Relaxed structures: P-6m2 InSe(0001) on Fm-3m LiI(100)

6 cells of InSe(0001) on 5 of LiI(100), with [1-210] along [011]; the film is strained by +4.9% and +0.9% in the plane and −1.9% along its normal. The learned potential PET-MAD placed the film on the substrate, for up to three pairs of terminations. DFT then relaxed up to 6 Å on each side of the interface, with the rest of the substrate held and the rest of the film rigid, and the same atoms of each slab alone.

The interface (35 I, 48 In, 35 Li and 48 Se atoms), relaxed in r2SCAN+rVV10:
166
Lattice="4.2215 0 0 0 21.1076 0 0 0 64.8" pbc="T T F"
I 2.116 2.107 6.66
I 2.116 6.328 6.66
I 2.116 10.55 6.66
I 2.116 14.771 6.66
I 2.116 18.993 6.66
Li 0.005 0.001 6.925
Li 0.005 4.223 6.925
Li 0.005 8.444 6.925
Li 0.005 12.666 6.925
Li 0.005 16.887 6.925
Li 2.124 2.118 9.588
Li 2.124 6.339 9.588
Li 2.124 10.561 9.588
Li 2.124 14.782 9.588
Li 2.124 19.004 9.588
I 0.003 4.219 9.72
I 0.003 8.441 9.72
I 0.003 12.662 9.72
I 0.003 16.884 9.72
I 0.003 21.105 9.72
Li 0 0 12.638
I 2.111 2.111 12.638
Li 0 4.221 12.638
I 2.111 6.332 12.638
Li 0 8.443 12.638
I 2.111 10.554 12.638
Li 0 12.665 12.638
I 2.111 14.775 12.638
Li 0 16.886 12.638
I 2.111 18.997 12.638
I 0 0 15.623
Li 2.111 2.111 15.623
I 0 4.221 15.623
Li 2.111 6.332 15.623
I 0 8.443 15.623
Li 2.111 10.554 15.623
I 0 12.665 15.623
Li 2.111 14.775 15.623
I 0 16.886 15.623
Li 2.111 18.997 15.623
Li 0 0 18.608
I 2.111 2.111 18.608
Li 0 4.221 18.608
I 2.111 6.332 18.608
Li 0 8.443 18.608
I 2.111 10.554 18.608
Li 0 12.665 18.608
I 2.111 14.775 18.608
Li 0 16.886 18.608
I 2.111 18.997 18.608
I 4.219 0.009 21.54
I 4.22 4.217 21.543
I 0 8.468 21.548
I 0 16.857 21.547
Li 2.108 6.355 21.618
I 4.22 12.664 21.566
Li 2.106 18.977 21.61
Li 2.103 2.115 21.655
Li 2.11 10.547 21.659
Li 2.11 14.773 21.653
Li 0.001 4.233 24.347
Li 0.004 21.097 24.341
Li 4.214 8.476 24.403
Li 4.211 12.663 24.376
Li 4.213 16.843 24.391
I 2.113 6.37 24.511
I 2.112 18.963 24.497
I 2.103 2.115 24.629
I 2.108 10.558 24.634
I 2.105 14.762 24.649
Se 4.19 2.024 28.115
Se 4.191 9.032 28.056
Se 2.077 12.591 28.098
Se 4.19 16.131 28.064
Se 2.078 5.512 28.152
Se 2.077 19.653 28.165
In 2.079 3.136 29.328
In 4.189 6.678 29.316
In 2.079 10.191 29.262
In 4.188 13.753 29.288
In 2.079 17.25 29.295
In 4.188 20.783 29.353
In 2.077 3.164 32.106
In 4.188 6.689 32.102
In 2.077 10.201 32.076
In 4.187 13.729 32.09
In 2.077 17.239 32.091
In 4.188 20.763 32.121
Se 4.188 2.029 33.293
Se 2.077 5.547 33.293
Se 4.188 9.065 33.293
Se 2.077 12.583 33.293
Se 4.188 16.101 33.293
Se 2.077 19.619 33.293
Se 2.078 3.192 36.382
Se 4.188 6.709 36.382
Se 2.078 10.227 36.382
Se 4.188 13.745 36.382
Se 2.078 17.263 36.382
Se 4.188 20.781 36.382
In 2.077 0.818 37.585
In 4.188 4.336 37.585
In 2.077 7.854 37.585
In 4.188 11.372 37.585
In 2.077 14.89 37.585
In 4.188 18.408 37.585
In 2.079 0.811 40.379
In 4.19 4.329 40.379
In 2.079 7.847 40.379
In 4.19 11.365 40.379
In 2.079 14.883 40.379
In 4.19 18.401 40.379
Se 2.078 3.187 41.583
Se 4.189 6.705 41.583
Se 2.078 10.223 41.583
Se 4.189 13.741 41.583
Se 2.078 17.259 41.583
Se 4.189 20.776 41.583
Se 4.187 2.033 44.669
Se 2.076 5.551 44.669
Se 4.187 9.069 44.669
Se 2.076 12.587 44.669
Se 4.187 16.105 44.669
Se 2.076 19.623 44.669
In 2.076 3.175 45.872
In 4.187 6.693 45.872
In 2.076 10.211 45.872
In 4.187 13.729 45.872
In 2.076 17.247 45.872
In 4.187 20.765 45.872
In 2.078 3.169 48.666
In 4.189 6.687 48.666
In 2.078 10.205 48.666
In 4.189 13.723 48.666
In 2.078 17.241 48.666
In 4.189 20.759 48.666
Se 4.188 2.029 49.87
Se 2.077 5.547 49.87
Se 4.188 9.065 49.87
Se 2.077 12.583 49.87
Se 4.188 16.101 49.87
Se 2.077 19.619 49.87
Se 2.078 3.192 52.958
Se 4.188 6.709 52.958
Se 2.078 10.227 52.958
Se 4.188 13.745 52.958
Se 2.078 17.263 52.958
Se 4.188 20.781 52.958
In 2.077 0.818 54.161
In 4.188 4.336 54.161
In 2.077 7.854 54.161
In 4.188 11.372 54.161
In 2.077 14.89 54.161
In 4.188 18.408 54.161
In 2.08 0.806 56.952
In 4.191 4.324 56.952
In 2.08 7.842 56.952
In 4.191 11.36 56.952
In 2.08 14.878 56.952
In 4.191 18.395 56.952
Se 2.08 3.185 58.152
Se 4.19 6.703 58.152
Se 2.08 10.221 58.152
Se 4.19 13.739 58.152
Se 2.08 17.257 58.152
Se 4.19 20.775 58.152

The strained slab of P-6m2 InSe(0001) alone (48 In and 48 Se atoms), relaxed in r2SCAN+rVV10:
96
Lattice="4.2215 0 0 0 21.1076 0 0 0 43.2" pbc="T T F"
Se 4.192 2.028 6.57
Se 2.083 5.546 6.57
Se 4.19 9.062 6.571
Se 2.083 12.583 6.571
Se 4.193 16.101 6.569
Se 2.083 19.62 6.568
In 2.082 3.17 7.774
In 4.194 6.687 7.775
In 2.08 10.205 7.774
In 4.194 13.725 7.774
In 2.083 17.243 7.773
In 4.193 20.76 7.775
In 2.072 3.173 10.574
In 4.184 6.69 10.574
In 2.073 10.208 10.574
In 4.184 13.726 10.574
In 2.073 17.244 10.573
In 4.184 20.762 10.574
Se 4.184 2.032 11.773
Se 2.073 5.55 11.773
Se 4.184 9.068 11.773
Se 2.073 12.586 11.773
Se 4.184 16.104 11.773
Se 2.073 19.621 11.773
Se 2.074 3.194 14.862
Se 4.185 6.712 14.862
Se 2.074 10.23 14.862
Se 4.185 13.748 14.862
Se 2.074 17.266 14.862
Se 4.185 20.784 14.862
In 2.074 0.821 16.065
In 4.184 4.339 16.065
In 2.074 7.857 16.065
In 4.184 11.374 16.065
In 2.074 14.893 16.065
In 4.184 18.41 16.065
In 2.075 0.814 18.859
In 4.186 4.332 18.859
In 2.075 7.85 18.859
In 4.186 11.368 18.859
In 2.075 14.886 18.859
In 4.186 18.404 18.859
Se 2.075 3.189 20.062
Se 4.185 6.707 20.062
Se 2.075 10.225 20.062
Se 4.185 13.743 20.062
Se 2.075 17.261 20.062
Se 4.185 20.779 20.062
Se 4.184 2.036 23.149
Se 2.073 5.554 23.149
Se 4.184 9.072 23.149
Se 2.073 12.59 23.149
Se 4.184 16.108 23.149
Se 2.073 19.626 23.149
In 2.072 3.178 24.352
In 4.183 6.696 24.352
In 2.072 10.214 24.352
In 4.183 13.732 24.352
In 2.072 17.25 24.352
In 4.183 20.768 24.352
In 2.074 3.172 27.146
In 4.185 6.69 27.146
In 2.074 10.208 27.146
In 4.185 13.726 27.146
In 2.074 17.244 27.146
In 4.185 20.762 27.146
Se 4.184 2.032 28.35
Se 2.073 5.55 28.35
Se 4.184 9.068 28.35
Se 2.073 12.586 28.35
Se 4.184 16.104 28.35
Se 2.073 19.621 28.35
Se 2.074 3.194 31.438
Se 4.185 6.712 31.438
Se 2.074 10.23 31.438
Se 4.185 13.748 31.438
Se 2.074 17.266 31.438
Se 4.185 20.784 31.438
In 2.074 0.821 32.641
In 4.184 4.339 32.641
In 2.074 7.857 32.641
In 4.184 11.374 32.641
In 2.074 14.893 32.641
In 4.184 18.41 32.641
In 2.076 0.809 35.432
In 4.187 4.327 35.432
In 2.076 7.845 35.432
In 4.187 11.363 35.432
In 2.076 14.88 35.432
In 4.187 18.398 35.432
Se 2.076 3.188 36.632
Se 4.187 6.706 36.632
Se 2.076 10.224 36.632
Se 4.187 13.742 36.632
Se 2.076 17.26 36.632
Se 4.187 20.778 36.632
